Relaxed structures: P41212 MgAs4(101) on F-43m GaAs(100)

1 cell of MgAs4(101) on 6 of GaAs(100), with [010] along [001]; the film is strained by +4.6% and +1.2% in the plane and −2.1% along its normal. The learned potential PET-MAD placed the film on the substrate, for up to three pairs of terminations. DFT then relaxed up to 6 Å on each side of the interface, with the rest of the substrate held and the rest of the film rigid, and the same atoms of each slab alone.

The interface (128 As, 48 Ga and 20 Mg atoms), relaxed in r2SCAN+rVV10:
196
Lattice="3.9949 3.9949 0 -11.9848 11.9848 0 0 0 60.48" pbc="T T F"
Ga 0.001 -0.001 7.063
Ga -3.994 3.994 7.063
Ga -7.989 7.989 7.063
As -0.006 2.286 7.158
As -0.003 5.702 7.158
As -4.001 6.281 7.158
As -3.998 9.697 7.158
As -7.996 10.276 7.158
As -7.993 13.692 7.158
Ga 1.994 1.995 8.666
Ga -2.001 5.99 8.666
Ga 1.993 5.991 8.665
Ga -5.996 9.985 8.666
Ga -2.002 9.986 8.665
Ga -5.997 13.981 8.665
As -2 3.992 10.113
As 1.999 3.991 10.112
As -5.995 7.987 10.113
As -1.996 7.986 10.112
As -9.99 11.982 10.113
As -5.991 11.981 10.112
Ga 0 0 11.521
Ga -3.995 3.995 11.521
Ga 0 3.995 11.521
Ga -7.99 7.99 11.521
Ga -3.995 7.99 11.521
Ga -7.99 11.985 11.521
As 0 1.998 12.933
As -3.995 5.992 12.933
As 0 5.992 12.933
As -7.99 9.987 12.933
As -3.995 9.987 12.933
As -7.99 13.982 12.933
Ga -1.997 1.998 14.346
Ga 1.997 1.997 14.346
Ga -5.992 5.992 14.346
Ga -1.997 5.992 14.346
Ga -9.987 9.987 14.346
Ga -5.992 9.987 14.346
As -1.997 3.995 15.758
As 1.997 3.995 15.758
As -5.992 7.99 15.758
As -1.997 7.99 15.758
As -9.987 11.985 15.758
As -5.992 11.985 15.758
Ga 0 0 17.171
Ga -3.995 3.995 17.171
Ga 0 3.995 17.171
Ga -7.99 7.99 17.171
Ga -3.995 7.99 17.171
Ga -7.99 11.985 17.171
As 0 1.998 18.583
As -3.995 5.992 18.583
As 0 5.992 18.583
As -7.99 9.987 18.583
As -3.995 9.987 18.583
As -7.99 13.982 18.583
Ga -1.997 1.998 19.995
Ga 1.998 1.998 19.995
Ga -5.992 5.992 19.995
Ga -1.997 5.992 19.995
Ga -9.987 9.987 19.995
Ga -5.992 9.987 19.995
As -1.997 3.995 21.408
As 1.997 3.995 21.408
As -5.992 7.99 21.408
As -1.997 7.99 21.408
As -9.987 11.985 21.408
As -5.992 11.985 21.408
Ga 0.011 0.032 22.786
Ga -4.007 4.029 22.839
Ga -0.014 4.036 22.795
Ga -7.988 11.944 22.798
Ga -3.988 11.957 22.84
Ga -3.986 8.025 22.865
As -7.928 13.984 24.138
As -0.036 2.038 24.18
As -0.094 6.002 24.238
As -7.936 9.977 24.241
As -3.983 6.01 24.279
As -3.988 10.011 24.317
Ga 2.045 2.113 25.443
Ga 1.923 6.039 25.554
Ga -5.963 13.833 25.587
Ga -5.944 6.088 25.736
Ga -2.04 5.969 25.789
Ga -5.999 9.965 25.775
As -9.96 12.037 26.745
As 1.915 4.019 26.957
As -2.093 8.063 27.137
As -1.948 3.852 27.15
As -6 8.025 27.237
As -5.862 12.013 27.191
As 0.048 0.486 28.069
Ga -8.025 12.116 28.22
Ga -0.069 7.808 28.408
Ga -4.041 8.833 28.536
Mg 0.08 3.302 28.82
Mg -3.841 11.513 29.077
As -7.972 14.474 29.468
As -0.729 5.689 29.758
As -8.223 10.238 29.796
As -3.176 5.382 30.305
As 2.033 3.057 30.737
As -3.804 7.713 30.78
As 2.439 5.478 31.041
As -10.176 10.866 31.139
As -6.285 10.985 31.107
As -6.131 7.309 31.409
As 0.19 5.885 31.972
As -3.564 4.264 32.447
As -6.863 12.935 32.483
As -6.541 9.249 32.85
Mg -9.573 13.392 32.816
Mg -2.247 8.987 32.98
As -0.306 1.804 33.103
Mg -1.3 4.245 33.975
As -4.574 10.011 34.061
As 2.983 3.82 34.289
Mg -4.982 12.768 34.462
As -2.167 6.731 34.694
As -9.376 11.517 34.705
As -4.538 6.504 35.301
As 0.946 4.292 35.567
As 1.245 6.671 35.991
As -11.309 12.076 36.092
As -7.477 12.249 36.073
As -4.899 8.815 36.165
As -7.285 8.53 36.585
As -1.073 7.031 36.85
As -4.827 5.402 37.455
As -8.057 14.177 37.458
Mg 1.196 2.598 37.69
As -7.752 10.56 37.868
As -1.519 3.029 38.066
Mg -3.346 10.293 38.217
Mg -2.514 5.466 38.934
As -5.778 11.291 39.091
As 1.736 5.067 39.29
Mg -6.229 14.015 39.464
As -3.414 7.979 39.695
As -10.623 12.764 39.706
As -5.785 7.751 40.302
As -0.301 5.539 40.569
As -0.002 7.918 40.992
As -0.572 1.338 41.094
As -8.725 13.496 41.075
As -6.146 10.062 41.167
As -8.532 9.777 41.587
As -2.32 8.278 41.852
As 2.68 3.439 42.46
As -6.074 6.649 42.456
Mg -0.052 3.845 42.692
As -8.999 11.808 42.87
As -2.766 4.276 43.067
Mg -4.593 11.541 43.219
Mg -3.761 6.713 43.935
As -7.025 12.538 44.093
As 0.489 6.314 44.292
Mg -7.476 15.262 44.466
As 0.114 2.027 44.708
As -4.662 9.226 44.697
As -7.033 8.998 45.304
As -1.549 6.787 45.571
As -1.249 9.165 45.994
As -1.819 2.586 46.095
As 2.013 2.759 46.077
As -7.394 11.31 46.168
As -9.78 11.024 46.588
As -3.567 9.525 46.854
As 1.433 4.687 47.461
As -7.322 7.896 47.458
Mg -1.299 5.092 47.694
As -10.246 13.055 47.872
As -4.013 5.523 48.069
Mg -5.852 12.723 48.22
Mg -5.18 7.854 49.053
As -0.706 7.541 49.228
As -8.311 13.716 49.211
Mg 3.249 4.598 49.407
As -5.861 10.415 49.71
As -1.026 3.352 49.783
As -8.233 9.984 50.232
As -2.784 8.157 50.357
As 0.923 4.245 51.043
As -3.047 3.838 51.075
As -6.339 6.384 51.12
As -8.706 12.203 51.113
As -11.103 12.68 51.598
Mg -2.074 6.196 51.835
As -4.635 10.626 51.866
As -8.349 8.994 52.462
As 0.416 6.035 52.626
Mg -6.89 13.434 52.584
As 1.379 2.769 52.94
As -8.254 15.418 53.457

The strained slab of P41212 MgAs4(101) alone (80 As and 20 Mg atoms), relaxed in r2SCAN+rVV10:
100
Lattice="3.9949 3.9949 0 -11.9848 11.9848 0 0 0 38.4" pbc="T T F"
As 1.35 1.972 6.834
As -11.285 11.608 7.359
As -8.008 10.608 7.644
Mg -0.681 3.341 7.676
As -1.038 5.889 7.769
As -3.412 5.569 8.363
Mg -7.843 8.095 8.413
As 2.596 3.096 8.675
As -3.659 7.889 9.065
As 2.156 5.501 9.188
As -9.782 11.11 9.227
As -6.214 11.144 9.19
As -5.875 7.447 9.935
As -0.099 5.975 10.011
As -3.612 4.345 10.523
As -6.713 13.162 10.467
Mg -9.463 13.454 10.873
As -0.335 1.88 11.085
As -6.468 9.491 11.075
Mg -2.234 8.992 11.192
Mg -1.348 4.339 12.044
As -4.487 10.212 12.254
As 2.983 3.939 12.41
Mg -4.982 12.887 12.583
As -2.168 6.851 12.815
As -9.376 11.637 12.826
As -4.539 6.623 13.422
As 0.945 4.412 13.688
As -2.75 2.796 14.112
As -11.31 12.196 14.213
As -7.478 12.369 14.194
As -4.9 8.935 14.286
As -7.286 8.65 14.706
As -1.073 7.15 14.971
As -4.828 5.521 15.576
As -8.058 14.297 15.579
Mg 1.195 2.718 15.811
As -7.752 10.68 15.989
As -1.519 3.149 16.187
Mg -3.347 10.413 16.338
Mg -2.514 5.586 17.055
As -5.778 11.411 17.212
As 1.736 5.187 17.411
Mg -6.23 14.135 17.585
As -3.415 8.099 17.817
As -10.624 12.884 17.828
As -5.786 7.871 18.423
As -0.302 5.659 18.69
As -3.997 4.043 19.113
As -0.572 1.458 19.215
As -8.725 13.616 19.196
As -6.147 10.182 19.288
As -8.533 9.897 19.708
As -2.32 8.398 19.973
As 2.68 3.559 20.581
As -6.075 6.769 20.577
Mg -0.052 3.965 20.813
As -8.999 11.927 20.991
As -2.766 4.396 21.188
Mg -4.594 11.661 21.34
Mg -3.761 6.833 22.056
As -7.026 12.658 22.214
As 0.489 6.434 22.413
Mg -7.477 15.382 22.587
As 0.114 2.146 22.829
As -4.662 9.346 22.818
As -7.033 9.118 23.425
As -1.549 6.906 23.692
As -5.245 5.29 24.115
As -1.819 2.705 24.216
As 2.012 2.879 24.198
As -7.394 11.429 24.29
As -9.78 11.144 24.709
As -3.568 9.645 24.975
As 1.433 4.807 25.582
As -7.322 8.016 25.579
Mg -1.299 5.212 25.815
As -10.247 13.175 25.993
As -4.014 5.643 26.19
Mg -5.852 12.842 26.341
Mg -5.18 7.974 27.174
As -0.707 7.661 27.349
As -8.312 13.836 27.332
Mg 3.248 4.718 27.528
As -5.862 10.534 27.831
As -1.027 3.471 27.904
As -8.233 10.103 28.353
As -2.785 8.277 28.478
As -3.048 3.958 29.196
As 0.923 4.365 29.164
As -6.34 6.504 29.241
As -8.706 12.322 29.234
As -11.104 12.8 29.719
Mg -2.075 6.315 29.956
As -4.636 10.746 29.987
As -8.349 9.114 30.583
As 0.416 6.155 30.747
Mg -6.891 13.554 30.705
As 1.378 2.889 31.061
As -8.255 15.537 31.578

The interface (128 As, 48 Ga and 20 Mg atoms), relaxed in r2SCAN+rVV10:
196
Lattice="3.9949 3.9949 0 -11.9848 11.9848 0 0 0 60.48" pbc="T T F"
Ga 0.001 -0.001 7.162
Ga -3.994 3.994 7.162
Ga -7.989 7.989 7.162
As -0.006 2.286 7.257
As -0.003 5.702 7.257
As -4.001 6.281 7.257
As -3.998 9.697 7.257
As -7.996 10.276 7.257
As -7.993 13.692 7.257
Ga 1.994 1.995 8.765
Ga -2.001 5.99 8.765
Ga 1.993 5.991 8.764
Ga -5.996 9.985 8.765
Ga -2.002 9.986 8.764
Ga -5.997 13.981 8.764
As -2 3.992 10.212
As 1.999 3.991 10.211
As -5.995 7.987 10.212
As -1.996 7.986 10.211
As -9.99 11.982 10.212
As -5.991 11.981 10.211
Ga 0 0 11.62
Ga -3.995 3.995 11.62
Ga 0 3.995 11.62
Ga -7.99 7.99 11.62
Ga -3.995 7.99 11.62
Ga -7.99 11.985 11.62
As 0 1.998 13.032
As -3.995 5.992 13.032
As 0 5.992 13.032
As -7.99 9.987 13.032
As -3.995 9.987 13.032
As -7.99 13.982 13.032
Ga -1.997 1.998 14.445
Ga 1.997 1.997 14.445
Ga -5.992 5.992 14.445
Ga -1.997 5.992 14.445
Ga -9.987 9.987 14.445
Ga -5.992 9.987 14.445
As -1.997 3.995 15.857
As 1.997 3.995 15.857
As -5.992 7.99 15.857
As -1.997 7.99 15.857
As -9.987 11.985 15.857
As -5.992 11.985 15.857
Ga 0 0 17.27
Ga -3.995 3.995 17.27
Ga 0 3.995 17.27
Ga -7.99 7.99 17.27
Ga -3.995 7.99 17.27
Ga -7.99 11.985 17.27
As 0 1.998 18.682
As -3.995 5.992 18.682
As 0 5.992 18.682
As -7.99 9.987 18.682
As -3.995 9.987 18.682
As -7.99 13.982 18.682
Ga -1.997 1.998 20.094
Ga 1.998 1.998 20.094
Ga -5.992 5.992 20.094
Ga -1.997 5.992 20.094
Ga -9.987 9.987 20.094
Ga -5.992 9.987 20.094
As -1.997 3.995 21.507
As 1.997 3.995 21.507
As -5.992 7.99 21.507
As -1.997 7.99 21.507
As -9.987 11.985 21.507
As -5.992 11.985 21.507
Ga -0.009 0.025 22.921
Ga -0.003 4.013 22.928
Ga -3.981 7.996 22.884
Ga -0.007 7.959 22.936
Ga -4.006 11.947 22.925
Ga -7.981 11.991 22.927
As 0.009 2.028 24.348
As -4.048 6.013 24.279
As -3.923 9.927 24.342
As -7.961 9.958 24.301
As -8.062 14.015 24.318
As -0.016 5.974 24.397
Ga -10.01 10.055 25.626
Ga -2.119 6.048 25.713
Ga -5.936 9.758 25.697
Ga -1.965 1.976 25.787
Ga 1.961 2.057 25.844
Ga -5.932 6.057 25.828
As -5.911 11.896 26.773
As -2.211 4.035 27.141
As -1.924 7.986 27.199
As -10.174 11.957 27.229
As 2.117 4.063 27.31
As -6.024 7.931 27.405
Ga -7.936 12.273 27.918
Ga -0.094 4.452 28.229
Ga -3.865 8.125 28.735
Mg -8.452 8.511 28.741
As -0.117 7.076 28.881
Mg 0.033 0.035 29.344
As -6.992 13.559 29.69
As -4.746 10.184 29.94
As -0.234 2.723 29.97
As -7.103 9.894 30.546
As -1.991 7.451 30.604
As -2.308 3.378 31.013
As -5.499 5.855 31.026
As 1.707 3.528 31.234
As -7.638 12.136 31.511
As -10.06 11.859 31.67
As -3.687 10.267 32.084
As 1.105 5.523 32.494
As -7.502 8.66 32.612
Mg -1.612 5.709 32.699
As 1.515 1.862 33.039
As -4.255 6.246 33.108
Mg -6.05 13.614 33.377
Mg -5.211 8.691 34.058
As -8.491 14.569 34.232
As -0.969 8.307 34.393
Mg -0.944 1.275 34.567
As -1.343 4.019 34.809
As -6.119 11.219 34.798
As -8.49 10.991 35.405
As -3.006 8.779 35.672
As -6.702 7.163 36.095
As -3.277 4.578 36.196
As 0.555 4.752 36.178
As -8.851 13.302 36.27
As 0.747 1.032 36.689
As -5.025 11.518 36.955
As -0.025 6.679 37.562
As -8.78 9.889 37.559
Mg -2.757 7.085 37.795
As 0.281 3.063 37.973
As -5.471 7.516 38.17
Mg -7.298 14.781 38.321
Mg -6.466 9.953 39.038
As 2.254 3.793 39.196
As -2.216 9.554 39.395
Mg -2.192 2.522 39.569
As -2.591 5.267 39.811
As -7.367 12.466 39.8
As -9.738 12.238 40.407
As -4.254 10.027 40.674
As -7.949 8.41 41.097
As -4.524 5.826 41.198
As -0.692 5.999 41.179
As 1.886 2.565 41.271
As -0.5 2.28 41.691
As -6.272 12.765 41.957
As -1.272 7.927 42.564
As -10.027 11.136 42.561
Mg -4.004 8.332 42.796
As -0.966 4.31 42.974
As -6.718 8.763 43.172
Mg 3.439 4.043 43.323
Mg -7.713 11.201 44.04
As 1.007 5.04 44.197
As -3.463 10.801 44.396
Mg -3.439 3.77 44.57
As -3.838 6.514 44.813
As -8.614 13.713 44.802
As 1 1.501 45.408
As -5.501 11.274 45.675
As -9.196 9.658 46.099
As -5.771 7.073 46.2
As -1.939 7.246 46.181
As 0.639 3.812 46.273
As -1.747 3.527 46.693
As -7.52 14.012 46.958
As -2.519 9.174 47.566
As -11.274 12.383 47.562
Mg -5.251 9.579 47.798
As -2.214 5.557 47.976
As -7.965 10.011 48.173
Mg 2.217 5.352 48.366
Mg -8.999 12.462 49.023
As -0.255 6.265 49.223
As -4.711 12.005 49.298
Mg -4.688 4.907 49.58
As 2.197 3.023 49.783
As -5.165 7.665 49.904
As -0.171 2.792 50.445
As -6.733 12.572 50.468
As -7.167 8.214 51.216
As -3.225 8.592 51.164
As -10.174 10.854 51.162
As -0.517 5.09 51.336
As -2.885 4.618 51.703
As -8.526 15.342 51.864
As -4.122 6.53 52.182
Mg -6.637 10.715 52.298
As -0.446 1.681 52.606
As -3.914 10.376 52.666
Mg -9.839 13.287 52.994
As -9.067 10.871 53.33

The strained slab of P41212 MgAs4(101) alone (80 As and 20 Mg atoms), relaxed in r2SCAN+rVV10:
100
Lattice="3.9949 3.9949 0 -11.9848 11.9848 0 0 0 38.4" pbc="T T F"
As -7.654 13.329 7.036
Mg -5.193 12.651 7.337
As -0.146 2.547 7.688
As -4.83 10.048 7.735
Mg -11.772 11.781 8.038
As 0.046 6.378 8.183
As -7.151 9.959 8.487
As -1.923 7.577 8.642
As -5.443 5.944 9.042
As 1.675 3.31 9.149
As -1.898 3.265 9.193
As -7.673 12.283 9.229
As -3.753 10.331 9.9
As -9.947 11.745 9.921
As 1.085 5.327 10.433
As -7.521 8.7 10.562
Mg -1.65 5.866 10.837
As 1.479 1.788 11.081
As -4.29 6.246 11.17
Mg -6.07 13.478 11.382
Mg -5.198 8.722 11.984
As -8.52 14.54 12.227
As -0.985 8.27 12.402
Mg -0.961 1.238 12.575
As -1.36 3.983 12.818
As -6.136 11.182 12.807
As -8.507 10.954 13.414
As -3.023 8.743 13.68
As -6.718 7.126 14.104
As -3.293 4.542 14.205
As 0.539 4.715 14.186
As -8.868 13.266 14.278
As 0.731 0.996 14.698
As -5.041 11.481 14.963
As -0.041 6.643 15.571
As -8.796 9.852 15.568
Mg -2.773 7.048 15.803
As 0.265 3.026 15.981
As -5.487 7.479 16.178
Mg -7.315 14.744 16.33
Mg -6.482 9.917 17.047
As 2.238 3.757 17.204
As -2.232 9.518 17.403
Mg -2.208 2.486 17.577
As -2.607 5.23 17.82
As -7.383 12.429 17.808
As -9.754 12.202 18.415
As -4.27 9.99 18.682
As -7.966 8.374 19.105
As -4.54 5.789 19.207
As -0.708 5.962 19.188
As 1.87 2.528 19.28
As -0.516 2.243 19.7
As -6.289 12.728 19.965
As -1.288 7.89 20.573
As -10.043 11.099 20.569
Mg -4.02 8.296 20.805
As -0.983 4.273 20.983
As -6.734 8.727 21.18
Mg 3.423 4.007 21.332
Mg -7.73 11.164 22.048
As 0.991 5.004 22.206
As -3.48 10.765 22.405
Mg -3.455 3.733 22.579
As -3.854 6.477 22.821
As -8.63 13.677 22.81
As 0.983 1.464 23.417
As -5.517 11.237 23.684
As -9.213 9.621 24.107
As -5.788 7.036 24.208
As -1.956 7.21 24.189
As 0.622 3.775 24.281
As -1.763 3.49 24.701
As -7.536 13.976 24.967
As -2.536 9.137 25.574
As -11.29 12.347 25.571
Mg -5.267 9.543 25.807
As -2.23 5.521 25.985
As -7.982 9.974 26.182
Mg 2.201 5.316 26.375
Mg -9.016 12.425 27.031
As -0.272 6.228 27.231
As -4.727 11.968 27.306
Mg -4.704 4.871 27.589
As 2.181 2.986 27.792
As -5.181 7.628 27.913
As -0.187 2.755 28.454
As -6.75 12.536 28.476
As -7.183 8.177 29.224
As -3.241 8.555 29.172
As -10.19 10.817 29.17
As -0.533 5.053 29.344
As -2.902 4.582 29.711
As -8.543 15.306 29.873
As -4.138 6.493 30.191
Mg -6.654 10.679 30.306
As -0.462 1.644 30.614
As -3.931 10.339 30.674
Mg -9.856 13.251 31.002
As -9.084 10.835 31.338

The interface (128 As, 48 Ga and 20 Mg atoms), relaxed in r2SCAN+rVV10:
196
Lattice="3.9949 3.9949 0 -11.9848 11.9848 0 0 0 60.48" pbc="T T F"
Ga 0.001 -0.001 6.593
Ga -3.994 3.994 6.593
Ga -7.989 7.989 6.593
As -0.006 2.286 6.688
As -0.003 5.702 6.688
As -4.001 6.281 6.688
As -3.998 9.697 6.688
As -7.996 10.276 6.688
As -7.993 13.692 6.688
Ga 1.994 1.995 8.196
Ga -2.001 5.99 8.196
Ga 1.993 5.991 8.195
Ga -5.996 9.985 8.196
Ga -2.002 9.986 8.195
Ga -5.997 13.981 8.195
As -2 3.992 9.643
As 1.999 3.991 9.642
As -5.995 7.987 9.643
As -1.996 7.986 9.642
As -9.99 11.982 9.643
As -5.991 11.981 9.642
Ga 0 0 11.051
Ga -3.995 3.995 11.051
Ga 0 3.995 11.051
Ga -7.99 7.99 11.051
Ga -3.995 7.99 11.051
Ga -7.99 11.985 11.051
As 0 1.998 12.463
As -3.995 5.992 12.463
As 0 5.992 12.463
As -7.99 9.987 12.463
As -3.995 9.987 12.463
As -7.99 13.982 12.463
Ga -1.997 1.998 13.876
Ga 1.997 1.997 13.876
Ga -5.992 5.992 13.876
Ga -1.997 5.992 13.876
Ga -9.987 9.987 13.876
Ga -5.992 9.987 13.876
As -1.997 3.995 15.288
As 1.997 3.995 15.288
As -5.992 7.99 15.288
As -1.997 7.99 15.288
As -9.987 11.985 15.288
As -5.992 11.985 15.288
Ga 0 0 16.7
Ga -3.995 3.995 16.7
Ga 0 3.995 16.7
Ga -7.99 7.99 16.7
Ga -3.995 7.99 16.7
Ga -7.99 11.985 16.7
As 0 1.998 18.113
As -3.995 5.992 18.113
As 0 5.992 18.113
As -7.99 9.987 18.113
As -3.995 9.987 18.113
As -7.99 13.982 18.113
Ga -1.997 1.998 19.525
Ga 1.998 1.998 19.525
Ga -5.992 5.992 19.525
Ga -1.997 5.992 19.525
Ga -9.987 9.987 19.525
Ga -5.992 9.987 19.525
As -1.997 3.995 20.938
As 1.997 3.995 20.938
As -5.992 7.99 20.938
As -1.997 7.99 20.938
As -9.987 11.985 20.938
As -5.992 11.985 20.938
Ga 0.007 4.042 22.306
Ga -4.016 4.056 22.341
Ga -7.99 15.928 22.321
Ga -4.008 8.035 22.394
Ga -7.975 11.924 22.35
Ga -3.991 11.969 22.411
As 0.032 2.003 23.616
As -0.07 6.04 23.699
As -7.881 13.927 23.725
As -4.111 6.026 23.794
As -7.964 9.981 23.835
As -4.015 9.994 23.885
Ga -1.98 2.088 24.948
Ga -9.945 13.845 24.977
Ga -2.091 6.048 25.122
Ga -5.951 13.911 25.288
Ga -6.04 6.058 25.397
Ga -6.018 10.03 25.363
As 2.186 3.973 26.123
As -2.148 3.995 26.487
As -10.093 12.029 26.633
As -1.957 7.89 26.714
As -6.267 8.068 26.867
As -5.709 12.01 26.861
Ga 0.099 4.263 27.134
Ga -7.93 12.361 27.595
Ga -4.102 7.857 27.89
Mg -0.267 0.421 28.109
Mg 0.071 7.535 28.395
As 1.143 5.196 29.19
As 0.273 2.8 29.316
As -4.614 5.846 29.448
As -8.094 14.144 29.442
As -3.073 9.517 29.87
As -1.751 3.348 30.518
As -7.582 7.785 30.606
As -1.286 5.76 30.713
As -10.077 10.806 30.709
As 2.064 2.639 30.993
As -5.786 11.273 31.183
As -3.652 6.045 31.656
As -3.436 8.411 32.068
As -10.733 12.677 32.153
Mg 2.537 5.403 32.453
As -6.339 13.214 32.558
As -0.136 5.896 32.858
Mg -6.01 9.038 32.869
Mg -1.157 8.313 33.652
As -8.403 10.071 33.781
As -0.875 3.862 33.988
Mg -8.84 12.81 34.162
As 2.746 3.57 34.404
As -6.025 6.774 34.393
As -4.401 10.541 35
As -2.912 4.335 35.267
As -2.613 6.714 35.69
As 0.812 4.129 35.791
As -11.335 12.292 35.772
As -8.757 8.858 35.864
As -7.148 12.568 36.284
As -4.931 7.074 36.55
As 0.069 2.235 37.157
As -4.69 9.439 37.154
Mg 1.333 6.636 37.389
As -7.615 14.598 37.567
As -1.382 7.067 37.765
Mg -7.204 10.336 37.916
Mg -2.377 9.504 38.633
As -9.636 11.334 38.791
As -2.122 5.11 38.989
Mg 1.898 2.073 39.163
As 1.498 4.817 39.406
As -7.273 8.022 39.395
As -5.649 11.789 40.002
As -4.159 5.582 40.268
As -3.86 7.961 40.692
As -0.598 1.554 40.774
As -0.435 5.376 40.793
As -10.005 10.105 40.866
As -8.396 13.815 41.286
As -6.178 8.321 41.551
As -1.178 3.482 42.159
As -5.938 10.687 42.155
Mg 0.085 7.883 42.391
As 3.123 3.861 42.569
As -2.629 8.314 42.766
Mg -8.452 11.584 42.918
Mg -3.624 10.751 43.634
As -10.883 12.581 43.792
As -3.369 6.357 43.991
Mg 0.65 3.32 44.165
As 0.251 6.064 44.407
As -8.52 9.269 44.396
As -6.896 13.036 45.003
As -5.407 6.83 45.27
As -5.107 9.208 45.693
As -1.845 2.802 45.776
As -1.682 6.623 45.795
As -11.252 11.353 45.868
As 2.342 3.077 46.287
As -7.425 9.568 46.553
As -2.425 4.73 47.16
As -7.185 11.934 47.157
Mg -1.162 9.13 47.393
As 1.875 5.108 47.571
As -3.876 9.561 47.768
Mg -9.686 12.78 47.918
As -0.12 1.843 48.704
Mg -4.918 11.977 48.664
As -4.607 7.609 49.003
Mg -0.613 4.591 49.158
As -0.982 7.314 49.423
As -9.779 10.457 49.391
As -8.153 14.189 49.944
As -6.611 8.238 50.211
As -6.371 10.513 50.576
As -0.488 0.517 50.692
As -3.039 4.041 50.727
As -2.912 7.884 50.825
As 1.165 4.356 51.191
As -8.596 10.823 51.522
As -3.603 5.945 52.147
As -8.449 13.178 52.137
Mg 0.966 2.012 52.4
As 0.99 6.347 52.585
Mg -1.322 5.156 53.205
As -1.074 2.701 53.948

The strained slab of P41212 MgAs4(101) alone (80 As and 20 Mg atoms), relaxed in r2SCAN+rVV10:
100
Lattice="3.9949 3.9949 0 -11.9848 11.9848 0 0 0 40.32" pbc="T T F"
As 0.713 4.864 6.933
Mg 3.169 4.637 7.702
As 0.339 2.965 8.339
Mg 0.05 6.949 8.448
As -4.812 5.547 8.756
As -8.067 14.329 8.775
As -3.183 9.312 9.357
As -1.645 3.182 9.75
As -10.12 11.109 10.063
As 2.026 2.948 10.186
As -1.459 5.522 10.218
As -5.806 11.447 10.546
As -3.518 11.432 10.56
As -3.786 5.808 10.939
As -3.523 8.191 11.525
As -10.693 13 11.509
Mg 2.572 5.378 11.768
As -6.349 13.44 11.895
As -0.161 5.875 12.228
Mg -5.945 9.101 12.335
Mg -1.198 8.274 13.017
As -8.382 10.13 13.163
As -0.888 3.875 13.368
Mg -8.853 12.823 13.541
As 2.732 3.583 13.784
As -6.038 6.787 13.773
As -4.415 10.554 14.38
As -2.925 4.348 14.646
As -2.626 6.726 15.07
As 0.799 4.142 15.171
As -8.77 8.871 15.244
As -11.349 12.305 15.152
As -7.161 12.58 15.664
As -4.944 7.086 15.93
As 0.056 2.248 16.537
As -4.704 9.452 16.534
Mg 1.319 6.648 16.769
As -7.628 14.611 16.947
As -1.395 7.079 17.145
Mg -7.218 10.349 17.296
Mg -2.39 9.517 18.013
As -9.649 11.347 18.171
As -2.135 5.122 18.369
Mg 1.884 2.086 18.543
As 1.485 4.83 18.786
As -7.286 8.034 18.775
As -5.662 11.802 19.381
As -4.173 5.595 19.648
As -3.873 7.973 20.072
As -0.611 1.567 20.154
As -0.448 5.389 20.173
As -10.018 10.118 20.246
As -8.409 13.828 20.666
As -6.191 8.333 20.931
As -1.191 3.495 21.539
As -5.951 10.699 21.535
Mg 0.072 7.896 21.771
As 3.11 3.873 21.949
As -2.642 8.327 22.146
Mg -8.465 11.596 22.298
Mg -3.637 10.764 23.014
As -10.897 12.594 23.172
As -3.382 6.37 23.371
Mg 0.637 3.333 23.545
As 0.238 6.077 23.787
As -8.533 9.282 23.776
As -6.909 13.049 24.383
As -5.42 6.842 24.65
As -5.12 9.221 25.073
As -1.858 2.814 25.156
As -1.695 6.636 25.174
As -11.265 11.365 25.248
As 2.329 3.09 25.667
As -7.439 9.581 25.933
As -2.438 4.742 26.54
As -7.198 11.947 26.537
Mg -1.175 9.143 26.773
As 1.862 5.121 26.951
As -3.889 9.574 27.148
Mg -9.699 12.793 27.298
Mg -4.932 11.989 28.044
As -0.133 1.856 28.084
As -4.62 7.621 28.383
Mg -0.626 4.603 28.538
As -0.996 7.327 28.803
As -9.792 10.47 28.771
As -8.166 14.202 29.324
As -6.624 8.25 29.591
As -6.384 10.526 29.956
As -0.501 0.53 30.072
As -3.052 4.053 30.107
As -2.926 7.896 30.205
As 1.151 4.368 30.571
As -8.609 10.835 30.902
As -3.616 5.957 31.527
As -8.462 13.19 31.517
Mg 0.953 2.024 31.78
As 0.977 6.359 31.965
Mg -1.335 5.169 32.585
As -1.088 2.714 33.328
